Relaxed structures from a DFT study of aniline adsorbed on bare bixbyite In2O3(111)

They can include metastable forms and reference structures, such as a clean host or a free molecule. Learned potentials proposed many of the starting structures, and made any amorphous part.

A slab (C6H7In48NO72), relaxed in r2SCAN+rVV10 with the first 40 atoms held:
134
Lattice="14.3236 0 0 -7.1618 12.4046 0 0 0 29" pbc="T T F"
O -0.072 6.263 5
O 1.769 9.211 5
O -1.705 9.331 5
O 3.417 6.011 5.369
O -3.668 6.436 5.37
O 0.243 12.359 5.369
O 10.505 0.03 5.508
O 8.788 2.981 5.468
O 1.933 3.287 5.507
O 5.347 3.3 5.468
O 7.343 6.12 5.468
O 9.039 9.083 5.508
In -0.003 8.268 5.784
In 6.966 1.944 5.857
In 9.152 5.06 5.857
In 5.36 5.396 5.857
In -1.804 5.543 5.966
In 3.259 8.071 5.965
In -1.462 11.191 5.966
In 10.611 2.016 6.104
In 3.6 2.203 6.105
In 1.517 5.307 6.093
In 7.268 8.181 6.105
In -3.327 8.433 6.094
In 1.802 11.065 6.093
In 0.326 2.225 6.333
In -5.4 11.005 6.333
In 5.066 11.575 6.333
O 1.904 0.682 6.372
O 12.775 1.308 6.37
O 6.798 10.41 6.373
O 5.116 0.781 6.595
O 11.085 4.04 6.595
O 5.277 7.579 6.595
O -0.346 4.232 6.854
O 3.665 9.989 6.854
O -3.326 10.585 6.854
O 1.596 7.308 7.069
O -1.633 7.364 7.07
O 0.03 10.133 7.069
O 7.219 2.196 7.957
O 5.447 5.049 7.956
O 8.8 5.147 7.954
O 10.517 1.812 8.233
O 3.473 2.385 8.232
O 7.487 8.201 8.235
O 1.936 4.865 8.362
O -3.913 8.298 8.369
O 1.977 11.64 8.374
O 0.308 1.986 8.464
O -5.596 11.137 8.47
O 5.286 11.673 8.471
In 2.046 0.825 8.817
In 5.349 1.289 8.752
In 12.582 1.356 8.823
In 10.529 3.988 8.755
In 5.599 7.125 8.751
In 6.859 10.214 8.848
In 0.002 4.133 8.969
In 7.156 4.13 8.967
In -3.581 10.332 8.983
In 3.578 10.334 8.977
In 1.736 6.908 9.115
In -2.049 7.446 9.128
In 0.298 10.455 9.118
In 8.719 1.143 9.191
In 3.79 4.281 9.19
In 8.971 6.972 9.182
O -0.304 6.272 9.465
O 1.868 8.996 9.489
O -1.572 9.552 9.499
O -1.932 3.392 9.572
O 5.182 9.03 9.588
O -3.254 12.379 9.576
O 6.833 0.069 9.71
O 10.839 5.872 9.709
O 3.798 6.461 9.713
O 5.511 3.111 9.988
O 8.863 3.217 9.989
O 7.086 6.059 9.978
O 1.625 0.917 10.864
O 12.72 0.951 10.875
O 7.147 10.523 10.905
O 0.345 4.038 11.086
O -3.843 10.097 11.114
O 3.492 10.679 11.101
O 3.234 4.231 11.346
O 9.175 7.474 11.318
O 9.044 0.691 11.352
O -1.922 7.566 11.473
In -0.34 6.043 11.602
O 1.536 6.959 11.591
In 2.081 9.098 11.622
O 0.349 10.26 11.618
In -1.777 9.654 11.655
In 7.054 0.094 11.835
In -1.526 2.957 11.832
In 10.716 6.092 11.849
In 3.702 6.255 11.841
In -3.84 12.262 11.826
In 5.356 9.599 11.857
In 11.06 0.192 11.984
In 1.794 2.733 11.976
In 8.644 9.457 12.024
In 8.962 2.878 12.087
In 5.165 3.21 12.087
In 7.343 6.318 12.068
In 0 0.005 12.153
O -1.945 4.964 12.41
O -1.885 11.624 12.429
O 6.979 2.155 12.486
O 8.968 4.974 12.507
O 5.523 5.287 12.49
O 3.803 8.238 12.455
O 3.655 1.846 12.589
O 10.902 2.252 12.59
O 6.89 8.295 12.605
O 0.059 2.014 12.945
O -5.454 11.404 12.968
O 5.393 11.458 12.955
N -4.967 9.013 14.309
H -2.713 10.409 14.359
C -3.689 8.487 14.503
C -2.575 9.337 14.462
H -5.067 10.021 14.457
C -1.295 8.809 14.615
H -0.447 9.486 14.608
H 9.967 6.448 14.745
C -3.498 7.112 14.682
H 8.589 8.482 14.698
C -2.212 6.602 14.849
C -1.105 7.443 14.808
H -2.083 5.538 14.995
H -0.108 7.044 14.957

A slab (C6H7In48NO72), relaxed in r2SCAN+rVV10 with the first 40 atoms held:
134
Lattice="14.3236 0 0 -7.1618 12.4046 0 0 0 29" pbc="T T F"
O -0.072 6.263 5
O 1.769 9.211 5
O -1.705 9.331 5
O 3.417 6.011 5.369
O -3.668 6.436 5.37
O 0.243 12.359 5.369
O 10.505 0.03 5.508
O 8.788 2.981 5.468
O 1.933 3.287 5.507
O 5.347 3.3 5.468
O 7.343 6.12 5.468
O 9.039 9.083 5.508
In -0.003 8.268 5.784
In 6.966 1.944 5.857
In 9.152 5.06 5.857
In 5.36 5.396 5.857
In -1.804 5.543 5.966
In 3.259 8.071 5.965
In -1.462 11.191 5.966
In 10.611 2.016 6.104
In 3.6 2.203 6.105
In 1.517 5.307 6.093
In 7.268 8.181 6.105
In -3.327 8.433 6.094
In 1.802 11.065 6.093
In 0.326 2.225 6.333
In -5.4 11.005 6.333
In 5.066 11.575 6.333
O 1.904 0.682 6.372
O 12.775 1.308 6.37
O 6.798 10.41 6.373
O 5.116 0.781 6.595
O 11.085 4.04 6.595
O 5.277 7.579 6.595
O -0.346 4.232 6.854
O 3.665 9.989 6.854
O -3.326 10.585 6.854
O 1.596 7.308 7.069
O -1.633 7.364 7.07
O 0.03 10.133 7.069
O 7.214 2.201 7.956
O 5.451 5.053 7.959
O 8.8 5.154 7.955
O 10.519 1.813 8.232
O 3.474 2.386 8.233
O 7.49 8.202 8.235
O 1.94 4.864 8.361
O -3.91 8.299 8.376
O 1.974 11.64 8.37
O 0.307 1.984 8.464
O -5.591 11.136 8.47
O 5.283 11.678 8.469
In 2.047 0.824 8.817
In 5.349 1.294 8.751
In 12.58 1.36 8.825
In 10.528 3.991 8.755
In 5.604 7.127 8.754
In 6.857 10.218 8.834
In 0.005 4.128 8.963
In 7.159 4.138 8.971
In -3.571 10.332 8.988
In 3.576 10.337 8.973
In 1.74 6.909 9.112
In -2.047 7.444 9.133
In 0.294 10.457 9.118
In 8.717 1.144 9.182
In 3.793 4.283 9.191
In 8.973 6.977 9.195
O -0.297 6.265 9.448
O 1.864 8.998 9.489
O -1.567 9.55 9.514
O -1.933 3.4 9.578
O 5.18 9.033 9.581
O -3.252 12.38 9.575
O 6.832 0.07 9.707
O 10.832 5.871 9.719
O 3.799 6.464 9.714
O 5.512 3.116 9.991
O 8.862 3.211 9.976
O 7.093 6.07 9.99
O 1.629 0.922 10.866
O 12.717 0.961 10.877
O 7.138 10.542 10.885
O 0.344 4.03 11.082
O -3.83 10.099 11.121
O 3.491 10.687 11.094
O 9.042 0.695 11.346
O 3.237 4.239 11.35
O 9.188 7.495 11.344
O -1.909 7.539 11.457
In -0.334 6.027 11.577
O 1.534 6.963 11.594
In 2.083 9.105 11.618
O 0.354 10.27 11.639
In -1.771 9.647 11.683
In 7.049 0.103 11.831
In -1.528 2.964 11.849
In 3.708 6.263 11.842
In 5.353 9.612 11.845
In -3.837 12.267 11.824
In 10.72 6.089 11.862
In 11.057 0.198 11.982
In 1.797 2.736 11.981
In 8.633 9.483 12.005
In -0.006 0.011 12.146
In 8.958 2.874 12.073
In 5.166 3.22 12.091
In 7.359 6.336 12.088
O -1.889 11.655 12.443
O 6.976 2.162 12.488
O -1.929 4.974 12.458
O 8.965 4.959 12.462
O 5.53 5.301 12.496
O 3.806 8.247 12.451
O 3.653 1.855 12.595
O 10.898 2.257 12.592
O 6.899 8.324 12.586
O 0.062 2.013 12.947
O -5.467 11.383 12.946
O 5.388 11.465 12.951
N -1.867 9.264 14.062
H -1.886 10.253 14.298
H -2.071 6.618 14.432
H -1.007 8.839 14.385
C -3.027 8.556 14.47
C -2.996 7.166 14.583
H -4.259 10.329 14.585
C -4.217 9.249 14.68
C 10.162 6.473 14.905
H 10.196 5.393 14.986
C 8.945 8.543 14.991
C 8.966 7.157 15.099
H 8.021 9.09 15.137
H 8.061 6.615 15.345

A slab (C6H7In48NO72), relaxed in r2SCAN+rVV10 with the first 40 atoms held:
134
Lattice="14.3236 0 0 -7.1618 12.4046 0 0 0 29" pbc="T T F"
O -0.072 6.263 5
O 1.769 9.211 5
O -1.705 9.331 5
O 3.417 6.011 5.369
O -3.668 6.436 5.37
O 0.243 12.359 5.369
O 10.505 0.03 5.508
O 8.788 2.981 5.468
O 1.933 3.287 5.507
O 5.347 3.3 5.468
O 7.343 6.12 5.468
O 9.039 9.083 5.508
In -0.003 8.268 5.784
In 6.966 1.944 5.857
In 9.152 5.06 5.857
In 5.36 5.396 5.857
In -1.804 5.543 5.966
In 3.259 8.071 5.965
In -1.462 11.191 5.966
In 10.611 2.016 6.104
In 3.6 2.203 6.105
In 1.517 5.307 6.093
In 7.268 8.181 6.105
In -3.327 8.433 6.094
In 1.802 11.065 6.093
In 0.326 2.225 6.333
In -5.4 11.005 6.333
In 5.066 11.575 6.333
O 1.904 0.682 6.372
O 12.775 1.308 6.37
O 6.798 10.41 6.373
O 5.116 0.781 6.595
O 11.085 4.04 6.595
O 5.277 7.579 6.595
O -0.346 4.232 6.854
O 3.665 9.989 6.854
O -3.326 10.585 6.854
O 1.596 7.308 7.069
O -1.633 7.364 7.07
O 0.03 10.133 7.069
O 7.213 2.201 7.962
O 5.451 5.047 7.962
O 8.809 5.146 7.957
O 10.512 1.817 8.234
O 3.473 2.388 8.238
O 7.49 8.206 8.231
O 1.932 4.867 8.376
O -3.909 8.294 8.369
O 1.972 11.653 8.365
O 0.305 1.99 8.464
O -5.597 11.136 8.467
O 5.281 11.68 8.464
In 2.042 0.826 8.824
In 5.343 1.301 8.764
In 12.578 1.362 8.82
In 10.524 3.988 8.754
In 5.597 7.123 8.757
In 6.849 10.216 8.823
In -0.002 4.137 8.974
In 7.151 4.133 8.983
In -3.582 10.333 8.971
In 3.577 10.343 8.966
In 1.737 6.909 9.125
In -2.044 7.436 9.119
In 0.303 10.462 9.115
In 8.71 1.148 9.193
In 3.794 4.281 9.212
In 8.975 6.977 9.181
O -0.323 6.271 9.493
O 1.876 9.008 9.461
O -1.568 9.526 9.487
O -1.939 3.402 9.578
O 5.177 9.031 9.578
O -3.257 12.372 9.575
O 6.821 0.068 9.718
O 10.849 5.883 9.717
O 3.806 6.455 9.725
O 5.517 3.112 10.021
O 8.861 3.219 9.995
O 7.117 6.079 9.968
O 1.602 0.899 10.865
O 12.703 0.956 10.867
O 7.123 10.537 10.874
O 0.335 4.026 11.094
O -3.84 10.082 11.093
O 3.488 10.696 11.081
O 9.025 0.698 11.358
O 3.24 4.217 11.358
O 9.207 7.49 11.351
O 1.549 6.978 11.505
In -0.309 6.032 11.64
O -1.897 7.579 11.613
In 2.092 9.11 11.59
In -1.762 9.662 11.62
O 0.358 10.268 11.582
In 7.034 0.098 11.846
In -1.534 2.955 11.834
In 10.729 6.063 11.844
In 5.35 9.608 11.847
In -3.852 12.224 11.828
In 3.685 6.253 11.866
In 11.048 0.199 11.979
In 1.79 2.724 11.98
In 8.617 9.483 11.982
In 8.946 2.874 12.094
In 5.14 3.23 12.148
In 7.37 6.344 12.062
In 7.146 12.397 12.143
O 5.561 5.339 12.432
O 6.964 2.152 12.532
O -1.932 4.972 12.46
O 8.98 4.973 12.492
O 3.803 8.259 12.453
O -1.888 11.581 12.454
O 3.643 1.78 12.558
O 10.893 2.258 12.588
O 6.917 8.326 12.595
O 0.04 1.982 12.944
O -5.471 11.341 12.949
O 5.375 11.46 12.947
N 4.478 3.635 14.591
H 2.01 2.622 14.749
C 2.051 3.705 14.686
H -0.074 3.893 14.672
C 0.864 4.435 14.673
C 3.286 4.363 14.67
C 0.888 5.826 14.651
C 3.31 5.767 14.654
H 4.26 6.292 14.678
H -0.041 6.387 14.684
C 2.117 6.483 14.658
H 2.168 7.565 14.657
H 4.394 2.665 14.867
H 5.284 4.098 14.986

A slab (C6H7In48NO72), relaxed in r2SCAN+rVV10 with the first 40 atoms held:
134
Lattice="14.3236 0 0 -7.1618 12.4046 0 0 0 29" pbc="T T F"
O -0.072 6.263 5
O 1.769 9.211 5
O -1.705 9.331 5
O 3.417 6.011 5.369
O -3.668 6.436 5.37
O 0.243 12.359 5.369
O 10.505 0.03 5.508
O 8.788 2.981 5.468
O 1.933 3.287 5.507
O 5.347 3.3 5.468
O 7.343 6.12 5.468
O 9.039 9.083 5.508
In -0.003 8.268 5.784
In 6.966 1.944 5.857
In 9.152 5.06 5.857
In 5.36 5.396 5.857
In -1.804 5.543 5.966
In 3.259 8.071 5.965
In -1.462 11.191 5.966
In 10.611 2.016 6.104
In 3.6 2.203 6.105
In 1.517 5.307 6.093
In 7.268 8.181 6.105
In -3.327 8.433 6.094
In 1.802 11.065 6.093
In 0.326 2.225 6.333
In -5.4 11.005 6.333
In 5.066 11.575 6.333
O 1.904 0.682 6.372
O 12.775 1.308 6.37
O 6.798 10.41 6.373
O 5.116 0.781 6.595
O 11.085 4.04 6.595
O 5.277 7.579 6.595
O -0.346 4.232 6.854
O 3.665 9.989 6.854
O -3.326 10.585 6.854
O 1.596 7.308 7.069
O -1.633 7.364 7.07
O 0.03 10.133 7.069
O 7.216 2.196 7.957
O 5.451 5.048 7.957
O 8.805 5.152 7.958
O 10.516 1.816 8.233
O 3.474 2.382 8.233
O 7.489 8.2 8.235
O 1.941 4.862 8.359
O -3.911 8.295 8.37
O 1.975 11.64 8.374
O 0.306 1.983 8.462
O -5.594 11.135 8.47
O 5.285 11.675 8.471
In 2.045 0.823 8.808
In 5.352 1.29 8.751
In 12.578 1.359 8.821
In 10.53 3.997 8.765
In 5.602 7.125 8.753
In 6.857 10.212 8.843
In 0.005 4.128 8.963
In 7.159 4.134 8.97
In -3.58 10.326 8.98
In 3.577 10.335 8.977
In 1.741 6.907 9.113
In -2.05 7.441 9.133
In 0.296 10.453 9.117
In 8.718 1.143 9.189
In 3.794 4.279 9.191
In 8.974 6.975 9.197
O -0.299 6.267 9.452
O 1.866 8.996 9.489
O -1.576 9.555 9.503
O -1.931 3.397 9.572
O 5.18 9.029 9.587
O -3.252 12.375 9.574
O 6.829 0.065 9.715
O 10.835 5.877 9.742
O 3.8 6.455 9.715
O 5.512 3.111 9.989
O 8.86 3.211 9.984
O 7.086 6.064 9.984
O 1.625 0.912 10.856
O 12.712 0.958 10.872
O 7.145 10.524 10.898
O 0.353 4.027 11.076
O -3.844 10.102 11.119
O 3.488 10.681 11.099
O 9.175 7.498 11.324
O 9.041 0.69 11.352
O 3.24 4.222 11.354
O -1.896 7.571 11.466
In -0.329 6.029 11.581
O 1.542 6.955 11.584
In 2.084 9.096 11.621
O 0.348 10.255 11.627
In -1.779 9.651 11.662
In 7.057 0.084 11.839
In -1.529 2.966 11.84
In 3.706 6.251 11.843
In -3.84 12.253 11.795
In 10.717 6.118 11.902
In 5.357 9.603 11.859
In 11.053 0.196 11.984
In 1.797 2.725 11.975
In 8.636 9.47 12.037
In 14.306 0.009 12.133
In 8.954 2.88 12.084
In 5.166 3.207 12.089
In 7.349 6.33 12.077
O -1.923 4.976 12.428
O 3.809 8.236 12.448
O 6.971 2.143 12.488
O 8.954 4.968 12.481
O 5.527 5.288 12.487
O -1.885 11.613 12.458
O 3.658 1.824 12.589
O 10.897 2.259 12.583
O 6.906 8.314 12.618
O 0.062 2.008 12.937
O 5.386 11.463 12.948
O -5.479 11.4 12.953
C -3.457 6.81 14.539
H -1.322 7.006 14.485
C -2.264 7.54 14.532
H 10.888 5.727 14.587
C -2.265 8.925 14.597
H -4.381 11.411 14.582
H -2.685 11.475 14.578
H 8.725 6.962 14.711
C 9.66 7.511 14.654
C -4.69 8.893 14.724
H -1.329 9.474 14.655
C -3.482 9.635 14.726
H 8.695 9.415 14.883
N -3.51 10.979 14.893
